Relaxed structures: P63/mmc Ti2AlC(0001) on Ima2 Ca2Ga2O5(010)

10 cells of Ti2AlC(0001) on 1 of Ca2Ga2O5(010), with [1-100] along [001]; the film is strained by +1.1% and −4.5% in the plane and +1.0% along its normal. The learned potential PET-MAD placed the film on the substrate, for up to three pairs of terminations. DFT then relaxed up to 6 Å on each side of the interface, with the rest of the substrate held and the rest of the film rigid, and the same atoms of each slab alone.

The interface (20 Al, 20 C, 28 Ca, 28 Ga, 70 O and 40 Ti atoms), relaxed in r2SCAN+rVV10:
206
Lattice="5.3456 0 0 0 14.5744 0 0 0 46.08" pbc="T T F"
O 4.321 14.499 6.996
O 0.966 7.349 7.062
O 0.661 10.903 7.383
O 2.605 2.127 7.61
O 2.974 5.313 7.697
Ca 0.232 1.568 7.849
Ga 2.335 10.752 7.884
Ca 5.219 5.728 8.027
Ga 3.002 0.343 8.137
Ga 2.431 7.142 8.14
Ca 5.245 8.951 8.175
Ca 5.266 12.844 8.178
O 2.944 9.092 8.278
Ga 2.473 3.733 8.457
O 3.184 12.1 8.629
O 0.593 3.687 8.769
O 1.438 0.03 9.115
O 4.076 7.094 9.489
O 4.079 0.369 9.688
O 1.45 6.929 9.709
O 3.296 3.6 10.152
Ga 5.17 3.606 10.487
O 0.281 9.372 10.456
O 0.256 12.562 10.524
Ca 2.694 8.796 10.711
Ca 2.703 12.98 10.651
Ga 0.06 7.274 10.904
Ga 0.077 14.538 10.921
Ca 2.679 1.587 11.099
Ca 2.76 5.681 11.086
O 0.342 2.029 11.258
O 0.127 5.17 11.346
Ga 5.182 10.939 11.281
O 3.311 10.913 11.594
O 1.402 7.5 12.324
O 4.075 7.5 12.271
O 1.402 14.361 12.324
O 4.075 14.361 12.271
O 0.63 10.931 13.003
O 2.922 2.052 13.297
O 2.922 5.235 13.297
Ga 2.505 10.931 13.301
Ca 0.016 1.56 13.542
Ca 0.016 5.727 13.542
Ga 2.751 0 13.69
Ga 2.751 7.287 13.69
Ca 0.016 8.848 13.838
Ca 0.016 13.014 13.838
Ga 2.505 3.644 14.079
O 2.922 9.339 14.084
O 2.922 12.522 14.084
O 0.63 3.644 14.377
O 1.402 0.213 15.056
O 4.075 0.213 15.109
O 1.402 7.074 15.056
O 4.075 7.074 15.109
O 3.303 3.644 15.788
Ga 5.178 3.644 16.086
O 0.249 9.339 16.082
O 0.249 12.522 16.082
Ca 2.688 8.848 16.327
Ca 2.688 13.014 16.327
Ga 0.078 0 16.475
Ga 0.078 7.287 16.475
Ca 2.688 1.56 16.623
Ca 2.688 5.727 16.623
O 0.249 2.052 16.869
O 0.249 5.235 16.869
Ga 5.178 10.931 16.864
O 3.303 10.931 17.162
O 4.075 7.5 17.841
O 4.075 14.361 17.841
O 1.402 7.5 17.894
O 1.402 14.361 17.894
O 0.63 10.931 18.573
O 2.922 2.052 18.867
O 2.922 5.235 18.867
Ga 2.505 10.931 18.871
Ca 0.016 1.56 19.112
Ca 0.016 5.727 19.112
Ga 2.751 0 19.26
Ga 2.751 7.287 19.26
Ca 0.016 8.848 19.408
Ca 0.016 13.014 19.408
Ga 2.505 3.644 19.649
O 2.922 9.339 19.654
O 2.922 12.522 19.654
O 0.63 3.644 19.947
O 4.115 0.206 20.631
O 1.395 7.111 20.636
O 4.066 7.077 20.645
O 1.447 0.207 20.666
O 3.28 3.633 21.339
Ga 5.132 3.617 21.585
O 0.215 9.33 21.703
O 0.344 12.564 21.658
Ca 2.634 8.896 21.915
Ga 0.109 0.046 22.027
Ga 0.014 7.213 22.019
Ca 2.739 12.996 22.013
Ca 2.63 5.712 22.148
Ca 2.737 1.533 22.213
O 0.191 5.223 22.312
O 0.29 2.064 22.35
Ga 5.247 10.987 22.41
O 3.477 10.907 23.031
O 3.903 7.449 23.356
O 4.166 14.355 23.364
O 1.246 7.422 23.512
O 1.537 14.541 23.669
O 0.886 10.973 24.017
O 3.116 2.306 24.278
O 2.783 5.189 24.347
Ca 5.161 8.969 24.439
Ca 0.022 1.726 24.538
Ca 5.269 5.364 24.52
Ca 0.14 13.037 24.745
Ga 2.577 7.059 24.906
Ga 2.523 10.599 24.897
Ga 2.724 0.55 25.204
Ga 2.664 3.679 25.49
O 0.706 3.535 25.678
O 1.833 13.145 26.407
O 4.775 6.016 26.549
O 4.827 8.908 26.548
O 4.643 11.861 26.488
Ti 1.084 3.064 27.598
Ti 3.818 7.463 27.643
Ti 3.818 10.355 27.614
Ti 3.623 13.184 27.609
Ti 1.109 0.096 27.654
Ti 3.69 1.599 27.655
Ti 3.798 4.618 27.72
Ti 1.009 6.005 27.729
Ti 1.022 8.929 27.727
Ti 0.981 11.875 27.666
C 0.147 1.609 28.749
C 2.829 0.15 28.81
C 2.845 3.068 28.831
C 2.871 6 28.845
C 2.864 8.912 28.813
C 2.832 11.804 28.834
C 0.143 13.267 28.837
C 0.196 4.529 28.85
C 0.196 7.458 28.895
C 0.159 10.354 28.887
Ti 4.603 0.158 29.957
Ti 1.914 1.615 29.965
Ti 4.617 3.056 29.968
Ti 1.968 4.524 29.995
Ti 1.979 7.452 30.008
Ti 4.602 8.9 30.044
Ti 1.958 10.366 30.002
Ti 4.604 11.823 30.025
Ti 1.94 13.276 30.022
Ti 4.626 5.995 30.061
Al 1.006 0.158 32.28
Al 3.679 1.615 32.28
Al 1.006 3.072 32.28
Al 3.679 4.53 32.28
Al 1.006 5.987 32.28
Al 3.679 7.445 32.28
Al 1.006 8.902 32.28
Al 3.679 10.36 32.28
Al 1.006 11.817 32.28
Al 3.679 13.275 32.28
Ti 4.589 0.155 34.545
Ti 1.917 1.612 34.545
Ti 4.589 3.07 34.545
Ti 1.917 4.527 34.545
Ti 4.589 5.985 34.545
Ti 1.917 7.442 34.545
Ti 4.589 8.899 34.545
Ti 1.917 10.357 34.545
Ti 4.589 11.814 34.545
Ti 1.917 13.272 34.545
C 2.815 0.153 35.706
C 0.142 1.61 35.706
C 2.815 3.068 35.706
C 0.142 4.525 35.706
C 2.815 5.983 35.706
C 0.142 7.44 35.706
C 2.815 8.898 35.706
C 0.142 10.355 35.706
C 2.815 11.812 35.706
C 0.142 13.27 35.706
Ti 1.04 0.154 36.878
Ti 3.713 1.612 36.878
Ti 1.04 3.069 36.878
Ti 3.713 4.527 36.878
Ti 1.04 5.984 36.878
Ti 3.713 7.442 36.878
Ti 1.04 8.899 36.878
Ti 3.713 10.356 36.878
Ti 1.04 11.814 36.878
Ti 3.713 13.271 36.878
Al 4.644 0.152 39.129
Al 1.971 1.61 39.129
Al 4.644 3.067 39.129
Al 1.971 4.524 39.129
Al 4.644 5.982 39.129
Al 1.971 7.439 39.129
Al 4.644 8.897 39.129
Al 1.971 10.354 39.129
Al 4.644 11.812 39.129
Al 1.971 13.269 39.129

The slab of Ima2 Ca2Ga2O5(010) alone (28 Ca, 28 Ga and 70 O atoms), relaxed in r2SCAN+rVV10:
126
Lattice="5.3456 0 0 0 14.5744 0 0 0 32" pbc="T T F"
O 4.321 14.499 6.526
O 0.966 7.349 6.592
O 0.661 10.903 6.913
O 2.605 2.127 7.14
O 2.974 5.313 7.227
Ca 0.232 1.568 7.379
Ga 2.335 10.752 7.414
Ca 5.219 5.728 7.557
Ga 3.002 0.343 7.667
Ga 2.431 7.142 7.67
Ca 5.245 8.951 7.705
Ca 5.266 12.844 7.708
O 2.944 9.092 7.809
Ga 2.473 3.733 7.987
O 3.184 12.1 8.159
O 0.593 3.687 8.299
O 1.438 0.03 8.645
O 4.076 7.094 9.02
O 4.079 0.369 9.218
O 1.45 6.929 9.239
O 3.296 3.6 9.682
Ga 5.17 3.606 10.017
O 0.281 9.372 9.986
O 0.256 12.562 10.054
Ca 2.694 8.796 10.241
Ca 2.703 12.98 10.181
Ga 0.06 7.274 10.434
Ga 0.077 14.538 10.451
Ca 2.679 1.587 10.629
Ca 2.76 5.681 10.616
O 0.342 2.029 10.788
Ga 5.182 10.939 10.811
O 0.127 5.17 10.876
O 3.311 10.913 11.124
O 4.075 7.5 11.801
O 4.075 14.361 11.801
O 1.402 7.5 11.854
O 1.402 14.361 11.854
O 0.63 10.931 12.533
O 2.922 2.052 12.827
O 2.922 5.235 12.827
Ga 2.505 10.931 12.831
Ca 0.016 1.56 13.072
Ca 0.016 5.727 13.072
Ga 2.751 0 13.22
Ga 2.751 7.287 13.22
Ca 0.016 8.848 13.368
Ca 0.016 13.014 13.368
Ga 2.505 3.644 13.609
O 2.922 9.339 13.614
O 2.922 12.522 13.614
O 0.63 3.644 13.907
O 1.402 0.213 14.586
O 4.075 0.213 14.639
O 1.402 7.074 14.586
O 4.075 7.074 14.639
O 3.303 3.644 15.318
Ga 5.178 3.644 15.616
O 0.249 9.339 15.612
O 0.249 12.522 15.612
Ca 2.688 8.848 15.857
Ca 2.688 13.014 15.857
Ga 0.078 0 16.005
Ga 0.078 7.287 16.005
Ca 2.688 1.56 16.153
Ca 2.688 5.727 16.153
O 0.249 2.052 16.399
O 0.249 5.235 16.399
Ga 5.178 10.931 16.394
O 3.303 10.931 16.692
O 1.402 7.5 17.424
O 4.075 7.5 17.371
O 1.402 14.361 17.424
O 4.075 14.361 17.371
O 0.63 10.931 18.103
O 2.922 2.052 18.397
O 2.922 5.235 18.397
Ga 2.505 10.931 18.401
Ca 0.016 1.56 18.642
Ca 0.016 5.727 18.642
Ga 2.751 0 18.79
Ga 2.751 7.287 18.79
Ca 0.016 8.848 18.938
Ca 0.016 13.014 18.938
Ga 2.505 3.644 19.179
O 2.922 9.339 19.184
O 2.922 12.522 19.184
O 0.63 3.644 19.477
O 1.367 0.211 20.102
O 4.133 7.083 20.124
O 4.052 0.225 20.239
O 1.469 7.089 20.254
O 3.309 3.626 20.886
O 0.116 12.469 21.142
Ga 5.181 3.653 21.194
O 0.328 9.324 21.229
Ca 2.672 8.888 21.372
Ca 2.771 12.965 21.387
Ga 0.066 7.246 21.553
Ga 0.06 14.563 21.571
Ca 2.685 1.512 21.746
Ca 2.701 5.694 21.825
O 0.289 2.089 22.016
O 0.244 5.272 21.955
Ga 5.166 10.901 22.002
O 3.292 10.897 22.326
O 4.029 7.613 22.749
O 1.468 14.231 22.739
O 4.091 14.389 23.017
O 1.402 7.314 23.405
O 0.59 10.974 23.717
O 3.159 4.848 23.866
Ga 2.476 11.021 24.024
O 2.94 1.825 24.178
Ca 5.244 1.664 24.293
Ca 5.265 5.554 24.298
Ga 2.996 7.62 24.329
Ga 2.442 14.443 24.314
Ca 5.226 13.01 24.477
Ga 2.324 3.476 24.578
Ca 0.231 8.861 24.662
O 2.633 9.413 24.847
O 2.964 12.608 24.764
O 0.65 3.61 25.085
O 0.98 0.067 25.395
O 4.317 7.218 25.468

The strained slab of P63/mmc Ti2AlC(0001) alone (20 Al, 20 C and 40 Ti atoms), relaxed in r2SCAN+rVV10:
80
Lattice="5.3456 0 0 0 14.5744 0 0 0 25.6" pbc="T T F"
Ti 1.086 0.149 7.07
Ti 3.759 1.607 7.07
Ti 1.085 3.064 7.07
Ti 3.759 4.521 7.07
Ti 1.086 5.979 7.07
Ti 3.759 7.436 7.07
Ti 1.085 8.894 7.07
Ti 3.759 10.351 7.07
Ti 1.086 11.809 7.07
Ti 3.758 13.266 7.07
C 2.858 0.149 8.215
C 0.186 1.607 8.215
C 2.858 3.064 8.215
C 0.186 4.521 8.215
C 2.858 5.979 8.215
C 0.186 7.436 8.215
C 2.858 8.894 8.215
C 0.186 10.351 8.215
C 2.858 11.809 8.215
C 0.185 13.266 8.215
Ti 4.634 0.149 9.393
Ti 1.961 1.607 9.393
Ti 4.634 3.064 9.393
Ti 1.961 4.521 9.393
Ti 4.634 5.979 9.393
Ti 1.961 7.436 9.393
Ti 4.634 8.894 9.393
Ti 1.961 10.351 9.393
Ti 4.634 11.809 9.393
Ti 1.961 13.266 9.393
Al 1.025 0.15 11.678
Al 3.698 1.608 11.678
Al 1.025 3.065 11.678
Al 3.698 4.523 11.678
Al 1.025 5.98 11.678
Al 3.698 7.438 11.678
Al 1.025 8.895 11.678
Al 3.698 10.352 11.678
Al 1.025 11.81 11.678
Al 3.698 13.267 11.678
Ti 4.608 0.148 13.942
Ti 1.935 1.605 13.942
Ti 4.608 3.062 13.942
Ti 1.935 4.52 13.942
Ti 4.608 5.977 13.942
Ti 1.935 7.435 13.942
Ti 4.608 8.892 13.942
Ti 1.935 10.35 13.942
Ti 4.608 11.807 13.942
Ti 1.935 13.265 13.942
C 2.834 0.146 15.103
C 0.161 1.603 15.103
C 2.834 3.061 15.103
C 0.161 4.518 15.103
C 2.834 5.976 15.103
C 0.161 7.433 15.103
C 2.834 8.89 15.103
C 0.161 10.348 15.103
C 2.834 11.805 15.103
C 0.161 13.263 15.103
Ti 1.059 0.147 16.275
Ti 3.732 1.605 16.275
Ti 1.059 3.062 16.275
Ti 3.732 4.519 16.275
Ti 1.059 5.977 16.275
Ti 3.732 7.434 16.275
Ti 1.059 8.892 16.275
Ti 3.732 10.349 16.275
Ti 1.059 11.807 16.275
Ti 3.732 13.264 16.275
Al 4.663 0.145 18.526
Al 1.99 1.602 18.526
Al 4.663 3.06 18.526
Al 1.99 4.517 18.526
Al 4.663 5.975 18.526
Al 1.99 7.432 18.526
Al 4.663 8.89 18.526
Al 1.99 10.347 18.526
Al 4.663 11.805 18.526
Al 1.99 13.262 18.526

The interface (20 Al, 20 C, 28 Ca, 28 Ga, 70 O and 40 Ti atoms), relaxed in r2SCAN+rVV10:
206
Lattice="5.3456 0 0 0 14.5744 0 0 0 46.08" pbc="T T F"
O 1.135 7.356 7.078
O 1.134 14.507 7.079
O 0.627 10.93 7.48
O 3.067 2.041 7.708
O 3.063 5.251 7.704
Ga 2.344 10.927 7.896
Ca 5.335 1.585 8.011
Ca 5.335 5.705 8.003
Ga 2.546 0.203 8.189
Ga 2.546 7.092 8.189
Ca 5.325 8.951 8.201
Ca 5.324 12.91 8.201
Ga 2.588 3.647 8.441
O 3.025 9.343 8.399
O 3.023 12.51 8.401
O 0.711 3.646 8.787
O 4.104 0.163 9.397
O 4.104 7.12 9.4
O 1.469 0.322 9.714
O 1.469 6.966 9.713
O 3.329 3.645 10.177
Ga 5.196 3.645 10.498
O 0.266 9.338 10.505
O 0.263 12.525 10.505
Ca 2.705 8.831 10.711
Ca 2.707 13.031 10.709
Ga 0.074 7.301 10.92
Ga 0.074 14.561 10.921
Ca 2.735 1.608 11.104
Ca 2.733 5.681 11.104
O 0.163 2.063 11.323
O 0.165 5.223 11.326
Ga 5.187 10.931 11.295
O 3.307 10.931 11.593
O 1.402 7.5 12.337
O 4.075 7.5 12.284
O 1.402 14.361 12.337
O 4.075 14.361 12.284
O 0.63 10.931 13.016
O 2.922 2.052 13.309
O 2.922 5.235 13.309
Ga 2.505 10.931 13.314
Ca 0.016 1.56 13.555
Ca 0.016 5.727 13.555
Ga 2.751 0 13.703
Ga 2.751 7.287 13.703
Ca 0.016 8.848 13.851
Ca 0.016 13.014 13.851
Ga 2.505 3.644 14.092
O 2.922 9.339 14.096
O 2.922 12.522 14.096
O 0.63 3.644 14.39
O 1.402 0.213 15.069
O 4.075 0.213 15.122
O 1.402 7.074 15.069
O 4.075 7.074 15.122
O 3.303 3.644 15.801
Ga 5.178 3.644 16.099
O 0.249 9.339 16.095
O 0.249 12.522 16.095
Ca 2.688 8.848 16.34
Ca 2.688 13.014 16.34
Ga 0.078 0 16.488
Ga 0.078 7.287 16.488
Ca 2.688 1.56 16.636
Ca 2.688 5.727 16.636
O 0.249 2.052 16.881
O 0.249 5.235 16.881
Ga 5.178 10.931 16.877
O 3.303 10.931 17.175
O 1.402 7.5 17.907
O 4.075 7.5 17.854
O 1.402 14.361 17.907
O 4.075 14.361 17.854
O 0.63 10.931 18.586
O 2.922 2.052 18.879
O 2.922 5.235 18.879
Ga 2.505 10.931 18.884
Ca 0.016 1.56 19.125
Ca 0.016 5.727 19.125
Ga 2.751 0 19.273
Ga 2.751 7.287 19.273
Ca 0.016 8.848 19.421
Ca 0.016 13.014 19.421
Ga 2.505 3.644 19.662
O 2.922 9.339 19.666
O 2.922 12.522 19.666
O 0.63 3.644 19.96
O 1.414 0.217 20.641
O 1.414 7.07 20.641
O 4.088 0.178 20.673
O 4.088 7.109 20.673
O 3.277 3.643 21.349
Ga 5.134 3.643 21.592
O 0.29 9.312 21.695
O 0.29 12.549 21.695
Ga 0.097 0.011 22.043
Ga 0.097 7.276 22.043
Ca 2.728 8.926 21.973
Ca 2.728 12.935 21.973
Ca 2.693 1.547 22.129
Ca 2.693 5.74 22.129
O 0.18 2.047 22.339
O 0.18 5.239 22.338
Ga 5.303 10.93 22.48
O 3.507 10.931 22.961
O 4.113 7.415 23.437
O 4.113 14.446 23.437
O 1.461 7.495 23.528
O 1.461 14.366 23.528
O 0.979 10.93 24.06
O 2.536 2.184 24.28
O 2.537 5.101 24.28
Ca 0.071 1.855 24.544
Ca 0.071 5.43 24.543
Ca 0.094 8.869 24.736
Ca 0.095 12.992 24.736
Ga 2.798 0.298 24.896
Ga 2.798 6.988 24.895
Ga 2.695 10.929 25.037
Ga 2.612 3.643 25.495
O 0.443 3.642 26.125
O 1.692 9.515 26.305
O 1.694 12.344 26.305
O 0.311 0.636 26.354
O 0.311 6.648 26.354
Ti 3.918 0.689 27.536
Ti 3.918 6.595 27.536
Ti 1.132 2.171 27.587
Ti 1.132 5.113 27.587
Ti 1.106 8.012 27.606
Ti 3.559 9.504 27.567
Ti 1.056 10.929 27.631
Ti 3.559 12.355 27.567
Ti 1.106 13.847 27.606
Ti 3.915 3.642 27.664
C 2.045 0.716 28.728
C 2.045 6.568 28.728
C 4.667 8.048 28.716
C 4.598 10.929 28.696
C 4.667 13.81 28.716
C 4.751 2.16 28.757
C 2.066 3.642 28.757
C 4.75 5.124 28.757
C 1.963 9.482 28.899
C 1.963 12.376 28.899
Ti 0.265 0.7 29.935
Ti 2.948 2.166 29.899
Ti 0.296 3.642 29.94
Ti 2.948 5.118 29.899
Ti 0.265 6.584 29.935
Ti 2.92 8 29.925
Ti 0.173 9.485 29.918
Ti 0.173 12.374 29.919
Ti 2.92 13.858 29.925
Ti 2.9 10.929 29.97
Al 3.857 0.728 32.207
Al 1.184 2.185 32.207
Al 3.857 3.643 32.207
Al 1.184 5.1 32.207
Al 3.857 6.558 32.207
Al 1.184 8.015 32.207
Al 3.857 9.473 32.207
Al 1.184 10.93 32.207
Al 3.857 12.387 32.207
Al 1.184 13.845 32.207
Ti 0.274 0.725 34.472
Ti 2.946 2.183 34.472
Ti 0.274 3.64 34.472
Ti 2.946 5.097 34.472
Ti 0.274 6.555 34.472
Ti 2.946 8.012 34.472
Ti 0.274 9.47 34.472
Ti 2.946 10.927 34.472
Ti 0.274 12.385 34.472
Ti 2.946 13.842 34.472
C 2.048 0.723 35.633
C 4.721 2.181 35.633
C 2.048 3.638 35.633
C 4.721 5.096 35.633
C 2.048 6.553 35.633
C 4.721 8.01 35.633
C 2.048 9.468 35.633
C 4.721 10.925 35.633
C 2.048 12.383 35.633
C 4.721 13.84 35.633
Ti 3.823 0.725 36.805
Ti 1.15 2.182 36.805
Ti 3.823 3.639 36.805
Ti 1.15 5.097 36.805
Ti 3.823 6.554 36.805
Ti 1.15 8.012 36.805
Ti 3.823 9.469 36.805
Ti 1.15 10.927 36.805
Ti 3.823 12.384 36.805
Ti 1.15 13.842 36.805
Al 0.219 0.722 39.056
Al 2.892 2.18 39.056
Al 0.219 3.637 39.056
Al 2.892 5.095 39.056
Al 0.219 6.552 39.056
Al 2.892 8.01 39.056
Al 0.219 9.467 39.056
Al 2.892 10.925 39.056
Al 0.219 12.382 39.056
Al 2.892 13.839 39.056

The slab of Ima2 Ca2Ga2O5(010) alone (28 Ca, 28 Ga and 70 O atoms), relaxed in r2SCAN+rVV10:
126
Lattice="5.3456 0 0 0 14.5744 0 0 0 32" pbc="T T F"
O 1.135 7.356 6.596
O 1.134 14.507 6.597
O 0.627 10.93 6.998
O 3.067 2.041 7.226
O 3.063 5.251 7.223
Ga 2.344 10.927 7.414
Ca 5.335 1.585 7.529
Ca 5.335 5.705 7.521
Ga 2.546 0.203 7.707
Ga 2.546 7.092 7.708
Ca 5.325 8.951 7.72
Ca 5.324 12.91 7.719
O 3.025 9.343 7.918
O 3.023 12.51 7.919
Ga 2.588 3.647 7.959
O 0.711 3.646 8.305
O 4.104 0.163 8.915
O 4.104 7.12 8.918
O 1.469 0.322 9.232
O 1.469 6.966 9.232
O 3.329 3.645 9.695
Ga 5.196 3.645 10.017
O 0.266 9.338 10.023
O 0.263 12.525 10.023
Ca 2.705 8.831 10.23
Ca 2.707 13.031 10.227
Ga 0.074 7.301 10.438
Ga 0.074 14.561 10.44
Ca 2.735 1.608 10.623
Ca 2.733 5.681 10.623
O 0.163 2.063 10.841
O 0.165 5.223 10.844
Ga 5.187 10.931 10.813
O 3.307 10.931 11.112
O 4.075 7.5 11.802
O 4.075 14.361 11.802
O 1.402 7.5 11.855
O 1.402 14.361 11.855
O 0.63 10.931 12.534
O 2.922 2.052 12.828
O 2.922 5.235 12.828
Ga 2.505 10.931 12.832
Ca 0.016 1.56 13.073
Ca 0.016 5.727 13.073
Ga 2.751 0 13.221
Ga 2.751 7.287 13.221
Ca 0.016 8.848 13.369
Ca 0.016 13.014 13.369
Ga 2.505 3.644 13.61
O 2.922 9.339 13.614
O 2.922 12.522 13.614
O 0.63 3.644 13.908
O 1.402 0.213 14.587
O 4.075 0.213 14.64
O 1.402 7.074 14.587
O 4.075 7.074 14.64
O 3.303 3.644 15.319
Ga 5.178 3.644 15.617
O 0.249 9.339 15.613
O 0.249 12.522 15.613
Ca 2.688 8.848 15.858
Ca 2.688 13.014 15.858
Ga 0.078 0 16.006
Ga 0.078 7.287 16.006
Ca 2.688 1.56 16.154
Ca 2.688 5.727 16.154
O 0.249 2.052 16.4
O 0.249 5.235 16.4
Ga 5.178 10.931 16.395
O 3.303 10.931 16.693
O 1.402 7.5 17.425
O 4.075 7.5 17.372
O 1.402 14.361 17.425
O 4.075 14.361 17.372
O 0.63 10.931 18.104
O 2.922 2.052 18.398
O 2.922 5.235 18.398
Ga 2.505 10.931 18.402
Ca 0.016 1.56 18.643
Ca 0.016 5.727 18.643
Ga 2.751 0 18.791
Ga 2.751 7.287 18.791
Ca 0.016 8.848 18.939
Ca 0.016 13.014 18.939
Ga 2.505 3.644 19.18
O 2.922 9.339 19.185
O 2.922 12.522 19.185
O 0.63 3.644 19.478
O 1.368 0.22 20.088
O 1.367 7.068 20.088
O 4.045 0.211 20.279
O 4.044 7.076 20.282
O 3.318 3.643 20.896
Ga 5.199 3.644 21.198
O 0.165 9.348 21.173
O 0.166 12.512 21.171
Ca 2.77 8.9 21.383
Ca 2.771 12.962 21.384
Ga 0.094 0.014 21.574
Ga 0.095 7.271 21.574
Ca 2.712 1.548 21.767
Ca 2.713 5.737 21.771
O 0.288 2.056 21.989
O 0.288 5.232 21.988
Ga 5.212 10.931 22.002
O 3.343 10.931 22.32
O 1.517 7.598 22.744
O 1.516 14.263 22.744
O 4.151 7.444 23.14
O 4.15 14.413 23.133
O 0.721 10.93 23.708
O 3.025 2.048 24.083
O 3.03 5.22 24.077
Ga 2.602 10.933 24.054
Ca 5.334 1.666 24.292
Ca 5.336 5.616 24.293
Ga 2.568 7.479 24.288
Ga 2.566 14.39 24.288
Ca 0.01 8.876 24.52
Ca 0.009 12.984 24.519
Ga 2.351 3.637 24.576
O 3.066 9.325 24.775
O 3.064 12.541 24.775
O 0.642 3.64 25.013
O 1.153 0.074 25.395
O 1.159 7.211 25.394
